Relaxed structures from a DFT study of randomly placed Si atoms on Co sites in Co (P63/mmc); 6.2 per 100 lattice sites, begun with parallel moments

They can include metastable forms, forms that only their symmetry keeps from distorting, and reference structures, such as a clean host or a free molecule. Many lattices were held, and may come from another functional. Learned potentials proposed many of the starting structures, and made any amorphous part.

A periodic cell (180 Co and 12 Si atoms, net moment 257.6 μB), relaxed in PBEsol with the lattice free:
192
Lattice="11.0434 2.1172 3.9733 4.9015 -0.0299 -11.8852 -2.4644 12.7078 0.0264" pbc="T T T"
Co 4.911 1.371 -10.9
Co 7.352 1.372 -10.893
Si 6.141 3.495 -10.894
Co 4.9 5.618 -10.928
Co 3.681 7.72 -10.877
Co 6.115 7.732 -10.87
Co 4.891 9.844 -10.863
Co 3.661 11.966 -10.869
Si 3.714 4.885 -9.002
Co 3.669 0.694 -8.92
Co 6.123 0.673 -8.912
Co 4.924 2.776 -8.911
Co 7.363 2.784 -8.886
Co 9.81 2.792 -8.902
Co 12.263 2.794 -8.9
Co 6.134 4.903 -8.903
Co 8.577 4.91 -8.903
Co 11.035 4.914 -8.903
Co 2.439 7.008 -8.907
Co 4.889 6.997 -8.894
Co 7.349 7.033 -8.889
Co 9.802 7.034 -8.892
Co 3.659 9.12 -8.896
Co 6.112 9.127 -8.884
Co 8.571 9.148 -8.891
Co 11.027 9.149 -8.887
Co 2.428 11.265 -8.901
Co 4.896 11.259 -8.888
Co 7.346 11.262 -8.884
Co 9.788 11.267 -8.876
Co 6.12 13.386 -8.882
Co 8.568 13.385 -8.877
Co 4.909 1.389 -6.952
Co 3.706 3.527 -6.962
Co 2.469 5.608 -6.972
Co 14.714 5.603 -6.959
Co 7.352 1.381 -6.938
Co 9.813 1.386 -6.929
Co 6.144 3.49 -6.924
Co 8.587 3.498 -6.92
Co 11.04 3.507 -6.922
Co 13.492 3.493 -6.917
Si 4.96 5.595 -6.908
Co 7.377 5.625 -6.922
Co 9.793 5.617 -6.921
Co 12.272 5.617 -6.941
Co 3.687 7.703 -6.895
Co 6.117 7.718 -6.898
Co 8.58 7.742 -6.917
Co 11.021 7.738 -6.937
Co 13.47 7.723 -6.917
Si 2.451 9.849 -6.905
Co 7.334 9.846 -6.903
Co 4.898 9.855 -6.916
Co 9.806 9.86 -6.908
Co 12.259 9.855 -6.911
Co 1.208 11.989 -6.914
Co 3.674 11.97 -6.918
Co 6.126 11.968 -6.911
Co 8.573 11.975 -6.917
Co 11.035 11.966 -6.901
Co 13.489 11.969 -6.896
Co 9.793 14.088 -6.903
Co 12.266 14.098 -6.894
Co 3.678 0.699 -4.956
Si 2.469 2.843 -4.978
Co 4.911 2.811 -4.95
Co 1.229 4.94 -4.958
Co 3.698 4.966 -4.954
Co 6.115 9.188 -4.955
Co 8.589 9.154 -4.96
Si 6.132 0.688 -4.947
Co 7.34 2.82 -4.937
Co 9.82 2.815 -4.937
Co 12.27 2.814 -4.938
Co 8.579 4.899 -4.938
Co 11.016 4.915 -4.941
Co 13.477 4.936 -4.944
Co 6.132 4.954 -4.925
Co 2.434 7.033 -4.944
Co 7.374 7.042 -4.927
Co 9.769 7.032 -4.929
Si 12.151 7.035 -4.931
Co 1.248 9.167 -4.918
Co 3.662 9.184 -4.916
Co 11.024 9.172 -4.939
Co -0.002 11.307 -4.925
Co 2.435 11.297 -4.915
Co 4.907 11.284 -4.921
Co 7.349 11.28 -4.935
Co 9.81 11.273 -4.912
Co 12.265 11.259 -4.936
Co 6.123 13.385 -4.911
Si 8.563 13.371 -4.88
Co 11.025 13.39 -4.921
Si 4.893 7.126 -4.835
Co 2.452 1.413 -2.965
Co 7.365 1.386 -2.951
Co 1.227 3.526 -2.969
Co 3.678 3.525 -2.96
Co 6.133 3.527 -2.958
Co 8.59 3.508 -2.957
Co 11.038 3.509 -2.954
Co 13.504 3.513 -2.982
Co 2.45 5.645 -2.962
Co 12.258 5.617 -2.957
Co 1.219 7.764 -2.954
Si 7.352 9.813 -3.027
Co 9.848 9.848 -2.975
Co 12.271 9.853 -2.951
Co 11.049 11.99 -2.952
Co 4.906 1.406 -2.949
Co 4.907 5.647 -2.927
Co 7.363 5.634 -2.949
Co 9.805 5.636 -2.948
Co 8.594 7.742 -2.947
Co 3.652 7.768 -2.913
Co 6.141 7.753 -2.92
Co 11.057 7.756 -2.933
Co 0.001 9.884 -2.924
Co 2.453 9.886 -2.949
Co 4.879 9.873 -2.942
Co 1.216 12.001 -2.942
Co 3.664 11.995 -2.926
Co 6.116 11.963 -2.928
Co 7.351 14.087 -2.918
Co 9.791 14.081 -2.92
Co 8.564 11.896 -2.846
Co 1.229 0.697 -1.001
Co 3.674 0.706 -0.989
Co -0.002 2.826 -1.012
Co 2.45 2.824 -1.002
Co 4.903 2.825 -0.992
Co 7.36 2.819 -0.981
Co 9.819 2.807 -0.978
Co 12.27 2.807 -0.983
Co 1.222 4.939 -1.006
Co 3.684 4.937 -0.979
Co 6.134 4.942 -0.972
Co 8.594 4.942 -0.975
Co 11.031 4.93 -0.977
Co -0.008 7.06 -0.986
Co 2.439 7.054 -0.965
Co 4.906 7.072 -0.97
Co 7.367 7.079 -0.974
Co 9.802 7.083 -0.974
Co -1.239 9.171 -0.97
Co 1.22 9.178 -0.964
Co 3.661 9.172 -0.957
Co 6.13 9.206 -0.966
Co 11.065 9.157 -0.962
Co 8.559 9.27 -0.998
Co -0.012 11.29 -0.966
Co 2.442 11.294 -0.958
Co 4.852 11.292 -0.95
Si 9.911 11.302 -0.958
Co 3.66 13.414 -0.961
Si 7.249 11.367 -0.882
Co 6.103 13.438 -0.95
Co 8.58 13.401 -0.941
Co 4.906 1.411 0.994
Co 7.349 1.415 1.003
Co 3.687 3.53 1.001
Co 6.122 3.531 1.002
Co 8.585 3.526 1.004
Co 11.034 3.524 1.001
Co 2.459 5.641 1.002
Co 4.905 5.651 1.003
Co 7.36 5.653 1
Co 9.809 5.65 1.001
Co 3.664 7.753 1.018
Co 6.126 7.769 1.006
Co 8.584 7.786 0.986
Co 11.041 7.761 1.008
Co 2.44 9.879 1.023
Co 4.894 9.876 1.015
Co 7.351 9.887 1.042
Co 9.807 9.881 1.022
Co 1.21 12.008 1.02
Co 3.658 12.003 1.024
Co 8.585 11.991 1.033
Co 7.347 14.116 1.034
Co 9.803 14.118 1.032
Co 6.098 12.013 1.072
Co 9.817 2.823 2.984
Co 8.582 4.935 2.979
Co 7.357 7.065 2.975
Co 9.797 7.065 2.974
Co 8.582 9.17 3.001
Co 7.352 11.299 3.005
Co 6.12 13.425 3.019
Co 8.578 13.405 3.003

A periodic cell (180 Co and 12 Si atoms, net moment 257.3 μB), relaxed in PBEsol with the lattice free:
192
Lattice="1.2341 -2.1105 11.883 -11.0373 -6.3496 -0.0104 6.1284 -10.5833 -3.9622" pbc="T T T"
Co -4.92 -15.514 -2.966
Co -2.468 -15.526 -2.971
Co -3.684 -13.41 -2.972
Co -1.24 -13.404 -2.975
Co 1.207 -13.401 -2.957
Co -0.013 -11.287 -2.973
Co 2.449 -11.293 -2.972
Co 4.905 -11.292 -2.978
Co 3.681 -9.174 -2.962
Co -3.688 -16.249 -0.974
Co -4.89 -14.127 -0.988
Co -2.454 -14.121 -0.99
Co -0.005 -14.104 -0.993
Co -3.664 -12.004 -0.988
Co -1.235 -11.992 -0.992
Co 1.22 -11.992 -0.998
Co 3.674 -12.003 -1.004
Co -7.339 -9.9 -1.013
Co -4.89 -9.863 -0.996
Co -2.447 -9.87 -0.996
Co -0.002 -9.872 -0.995
Co 2.456 -9.88 -0.998
Co 4.905 -9.891 -0.98
Co -6.125 -7.754 -1.002
Co 1.223 -7.754 -1.004
Co 3.673 -7.777 -0.991
Co -3.67 -7.749 -0.998
Co -1.234 -7.738 -0.994
Co -2.444 -5.586 -1
Co 0.034 -5.647 -1.004
Co 2.491 -5.643 -1.021
Co 1.256 -3.527 -1.001
Si -6.07 -12.016 -0.928
Co -2.469 -15.55 0.968
Co -4.907 -15.54 0.985
Co -6.12 -13.421 1.009
Co -3.684 -13.414 0.977
Co -1.23 -13.408 0.976
Co 1.231 -13.405 0.982
Co -7.339 -11.296 0.994
Co -4.881 -11.288 1.02
Co -2.449 -11.282 0.982
Co 0.009 -11.284 0.986
Co 2.451 -11.294 0.982
Co 4.896 -11.313 0.99
Co -8.565 -9.174 0.967
Co -6.132 -9.181 0.97
Co -3.671 -9.166 0.979
Co -1.224 -9.167 0.981
Co 1.232 -9.179 0.985
Co 3.679 -9.2 0.989
Co -9.808 -7.055 0.978
Co -7.36 -7.061 0.988
Co -4.904 -7.06 0.979
Co -0.001 -7.053 0.989
Si 2.458 -7.053 0.994
Co -2.439 -7.048 0.979
Co 1.238 -4.951 0.973
Co -6.142 -4.942 0.988
Co -3.684 -4.943 0.997
Co -1.219 -4.945 0.994
Co -2.456 -2.849 0.967
Co 0.022 -2.83 1
Co -7.35 -9.878 2.937
Co -2.449 -9.872 2.95
Co -0.003 -9.887 2.949
Co -1.225 -7.753 2.949
Co -1.24 -3.531 2.928
Co 1.244 -3.532 2.923
Co -3.683 -16.251 2.974
Co -1.22 -16.205 2.965
Co -4.899 -14.128 2.973
Si -2.458 -14.124 2.965
Co 0.007 -14.122 2.962
Co 2.433 -14.109 2.968
Co -6.121 -11.994 2.954
Co -3.667 -11.989 2.975
Co -1.229 -11.992 2.962
Co 1.228 -11.992 2.968
Co 3.641 -11.997 2.974
Co -4.884 -9.88 2.964
Co 2.446 -9.877 2.976
Co 4.89 -9.853 2.974
Co -8.585 -7.762 2.968
Co -6.128 -7.757 2.956
Co -3.678 -7.751 2.955
Co 1.233 -7.756 2.98
Co 3.695 -7.77 2.981
Co -7.357 -5.645 2.96
Co -4.908 -5.642 2.966
Co -2.454 -5.644 2.961
Co -0.003 -5.638 2.962
Co 2.447 -5.637 2.965
Co -3.682 -3.528 2.959
Co 0.005 -1.409 2.955
Si 6.028 -11.92 3.053
Co -4.915 -15.514 4.95
Co -6.13 -13.402 4.942
Co 1.217 -13.388 4.945
Co 3.672 -13.404 4.942
Si -7.349 -11.296 4.93
Co -4.893 -11.279 4.939
Co -0.002 -11.289 4.945
Co -8.552 -9.195 4.911
Co -6.109 -9.173 4.93
Co -3.671 -9.159 4.932
Si -1.212 -9.168 4.935
Co 1.23 -9.155 4.947
Co -7.347 -7.057 4.924
Co -4.904 -7.059 4.926
Co -2.454 -7.044 4.94
Co 0.01 -7.048 4.947
Co 2.455 -7.045 4.943
Co -1.219 -4.954 4.942
Co -6.129 -4.939 4.943
Co -3.672 -4.946 4.933
Co 1.225 -4.946 4.943
Si -0.007 -2.886 4.864
Co -2.465 -2.83 4.947
Co -3.674 -17.64 4.963
Co -2.459 -15.52 4.975
Co -0.002 -15.512 4.951
Co -3.67 -13.395 4.951
Co -1.229 -13.399 4.963
Co -2.458 -11.288 4.953
Co 2.449 -11.284 4.956
Co 4.879 -11.266 4.999
Co 3.665 -9.166 4.952
Co -9.822 -7.139 5
Co -3.687 -16.228 6.934
Co -1.226 -16.222 6.926
Co -4.902 -14.1 6.899
Co -2.457 -14.105 6.936
Co -0.007 -14.1 6.93
Co 2.443 -14.088 6.926
Co -6.123 -11.954 6.901
Co -3.671 -11.99 6.928
Co -1.226 -11.981 6.933
Co 1.234 -11.995 6.932
Co 3.685 -12.002 6.94
Co 6.125 -11.998 6.933
Co -7.339 -9.868 6.925
Co -4.895 -9.865 6.922
Co -2.435 -9.864 6.937
Co 0.007 -9.872 6.945
Co 2.454 -9.874 6.928
Co 4.905 -9.866 6.947
Co -6.105 -7.756 6.925
Co -1.212 -7.753 6.94
Co 3.664 -7.751 6.897
Si -8.472 -7.741 6.93
Si -3.68 -7.742 6.937
Co 1.22 -7.744 6.931
Co -4.899 -5.633 6.926
Co -2.443 -5.615 6.927
Co 0.007 -5.608 6.925
Co 2.443 -5.605 6.932
Co -1.233 -3.512 6.928
Co 1.193 -3.417 6.9
Si -6.171 -13.371 8.817
Co -4.919 -15.486 8.922
Co -3.703 -13.396 8.915
Co -1.241 -13.395 8.91
Co -7.357 -11.274 8.896
Co -4.891 -11.278 8.896
Co -2.446 -11.275 8.905
Co 0.012 -11.28 8.903
Co 2.461 -11.279 8.91
Co -8.577 -9.169 8.908
Co -6.126 -9.164 8.906
Co -3.674 -9.174 8.917
Co -1.212 -9.165 8.92
Co 1.234 -9.171 8.906
Co 3.679 -9.173 8.905
Co -2.439 -7.054 8.902
Co -7.345 -7.046 8.931
Co -4.904 -7.049 8.922
Co 0.024 -7.041 8.89
Co 2.455 -7.038 8.899
Co -3.69 -4.926 8.889
Co -1.225 -4.945 8.901
Co 1.245 -4.912 8.86
Co -0.001 -2.816 8.934
Co -7.34 -9.882 10.876
Co -8.587 -7.762 10.888
Co -6.132 -7.755 10.891
Co -3.687 -7.757 10.887
Co -4.933 -5.64 10.889
Si -2.551 -5.63 10.876
Si 0.113 -5.625 10.877
Co -1.218 -3.557 10.892
Co 1.245 -3.511 10.887

A periodic cell (180 Co and 12 Si atoms, net moment 257 μB), relaxed in PBEsol with the lattice free:
192
Lattice="-4.8928 8.4831 7.9179 -4.889 -8.4769 7.9135 9.806 -0.0002 7.9307" pbc="T T T"
Co -0.002 -1.397 2.995
Co -1.228 0.707 2.972
Si 1.224 0.701 2.98
Co -2.439 -2.829 4.933
Co -0.003 -2.817 4.942
Co -1.23 -0.7 4.944
Co 1.231 -0.717 4.96
Co 3.694 -0.7 4.959
Co -2.444 1.425 4.95
Co 0.008 1.41 4.964
Co 2.448 1.422 4.97
Co -1.219 3.532 4.952
Co -2.434 -5.649 6.927
Si -3.666 -3.53 6.929
Co -1.221 -3.544 6.929
Co 1.227 -3.531 6.938
Co -2.453 -1.417 6.933
Si -0.008 -1.406 6.935
Co 2.46 -1.424 6.947
Co 4.896 -1.412 6.933
Co -3.67 0.721 6.919
Co -1.225 0.711 6.933
Co 1.222 0.709 6.937
Co 3.678 0.71 6.92
Co 6.134 0.696 6.924
Co -2.44 2.823 6.928
Co 0 2.828 6.933
Co 2.448 2.817 6.929
Co -3.703 4.95 6.945
Co -1.233 4.961 6.952
Co -4.9 -7.056 8.889
Co -2.441 -7.07 8.89
Co -3.67 -4.932 8.92
Co -1.202 -4.944 8.914
Co 1.23 -4.936 8.915
Co -4.895 -2.825 8.914
Co -2.436 -2.828 8.929
Co 0.008 -2.823 8.925
Co 2.466 -2.824 8.917
Co 4.934 -2.834 8.912
Co -3.664 -0.688 8.914
Co -1.226 -0.702 8.927
Co 1.241 -0.717 8.926
Co 3.686 -0.713 8.906
Co 6.125 -0.726 8.915
Co 8.572 -0.689 8.918
Co -4.885 1.421 8.912
Co -2.444 1.43 8.911
Co 0.024 1.433 8.914
Co 2.454 1.417 8.91
Si 4.907 1.412 8.916
Co 7.36 1.416 8.92
Co -3.665 3.525 8.914
Co -1.215 3.539 8.908
Co 1.24 3.534 8.913
Co 3.678 3.527 8.908
Co -2.421 5.665 8.917
Co 0.003 5.66 8.91
Co -3.652 7.786 8.906
Si -4.842 5.687 8.992
Co -1.21 -7.768 10.892
Co -4.883 -5.65 10.884
Co 0.009 -5.652 10.885
Co 2.461 -5.652 10.905
Co -2.443 -5.647 10.881
Co -6.11 -3.535 10.88
Co -3.662 -3.525 10.876
Co -1.214 -3.54 10.89
Co 1.231 -3.53 10.895
Co 3.691 -3.529 10.91
Co 6.146 -3.529 10.892
Co -4.881 -1.405 10.89
Co -2.432 -1.406 10.884
Co 0.01 -1.41 10.889
Co 2.462 -1.408 10.89
Co 4.907 -1.414 10.896
Co 7.359 -1.414 10.892
Co -6.107 0.715 10.902
Co -3.659 0.713 10.891
Co -1.214 0.71 10.887
Co 1.234 0.703 10.893
Co 3.684 0.705 10.909
Co 6.147 0.703 10.913
Co -4.895 2.834 10.881
Co -2.432 2.824 10.89
Co 0.012 2.829 10.895
Co 2.457 2.822 10.892
Co 4.912 2.824 10.904
Co 7.358 2.829 10.906
Co -3.653 4.935 10.915
Co -6.108 4.959 10.913
Co -1.213 4.957 10.867
Co 1.231 4.954 10.902
Co 3.684 4.952 10.903
Co -2.428 7.078 10.891
Co 0.014 7.074 10.897
Co -4.885 1.429 12.85
Co 3.693 3.526 12.838
Co 2.441 5.655 12.842
Co 0.011 -7.07 12.869
Co 2.459 -7.069 12.868
Co -3.665 -4.943 12.869
Co -1.207 -4.944 12.87
Co 1.235 -4.945 12.87
Co 3.685 -4.948 12.871
Co 6.138 -4.946 12.853
Co -7.345 -2.822 12.87
Si -4.887 -2.819 12.872
Co -2.433 -2.821 12.869
Co 0.008 -2.83 12.873
Co 2.462 -2.824 12.876
Co 4.912 -2.822 12.855
Co -6.127 -0.699 12.861
Co -3.657 -0.708 12.857
Co -1.208 -0.707 12.867
Co 1.238 -0.712 12.87
Co 3.686 -0.707 12.873
Co 6.139 -0.707 12.875
Co -7.334 1.413 12.863
Co -2.441 1.408 12.855
Co 0.014 1.422 12.873
Co 2.465 1.412 12.871
Co 4.914 1.415 12.87
Co -6.111 3.531 12.864
Co -3.656 3.528 12.872
Co -1.215 3.534 12.868
Co 1.236 3.532 12.864
Co 6.135 3.541 12.883
Co 4.921 5.65 12.853
Si -2.426 5.653 12.867
Co 0.013 5.663 12.871
Co 1.241 7.78 12.872
Co 2.468 -5.651 14.849
Co 0.016 -5.648 14.832
Co -3.662 -3.539 14.848
Co -1.211 -3.518 14.83
Co 3.684 -3.539 14.848
Co -2.423 -1.408 14.843
Co 2.462 -1.409 14.835
Co 4.925 -1.403 14.844
Co -8.56 0.698 14.844
Co -6.126 0.718 14.843
Co -1.201 0.7 14.847
Co 1.237 0.718 14.847
Co 3.7 0.7 14.836
Co -2.445 2.841 14.845
Co 0.013 2.827 14.833
Co 2.452 2.821 14.847
Co 1.227 4.944 14.846
Si 3.636 4.924 14.782
Co 2.457 7.077 14.849
Co 3.694 -7.755 14.854
Co 4.909 -5.655 14.853
Co 1.252 -3.529 14.852
Co -7.343 -1.399 14.851
Co -4.899 -1.404 14.851
Co 0.023 -1.411 14.855
Si -3.66 0.716 14.851
Co -4.889 2.836 14.853
Co 4.917 2.821 14.853
Co -1.193 4.947 14.851
Co 4.894 7.044 14.87
Co 1.255 -4.935 16.831
Co 3.686 -4.942 16.844
Si -2.426 -2.826 16.821
Co 0.028 -2.822 16.828
Co 2.456 -2.837 16.836
Co -6.101 -0.697 16.828
Co -3.659 -0.699 16.834
Co -1.181 -0.703 16.835
Co 1.237 -0.686 16.834
Si 3.689 -0.706 16.832
Co -4.879 1.411 16.839
Co -2.426 1.41 16.843
Co 0.018 1.406 16.833
Co 2.472 1.43 16.831
Si -1.207 3.533 16.821
Co 1.254 3.532 16.831
Co 3.7 3.57 16.823
Co 2.494 5.667 16.829
Co 1.248 -3.528 18.809
Co -2.433 -1.405 18.817
Co 0.024 -1.407 18.815
Co 2.462 -1.406 18.827
Co -3.665 0.712 18.804
Co -1.204 0.713 18.817
Co 1.243 0.714 18.81
Co 0.024 2.832 18.825
Co 2.476 2.832 18.808
Co -1.202 -0.7 20.795
Co 1.234 -0.708 20.798
Co 0.026 1.416 20.793
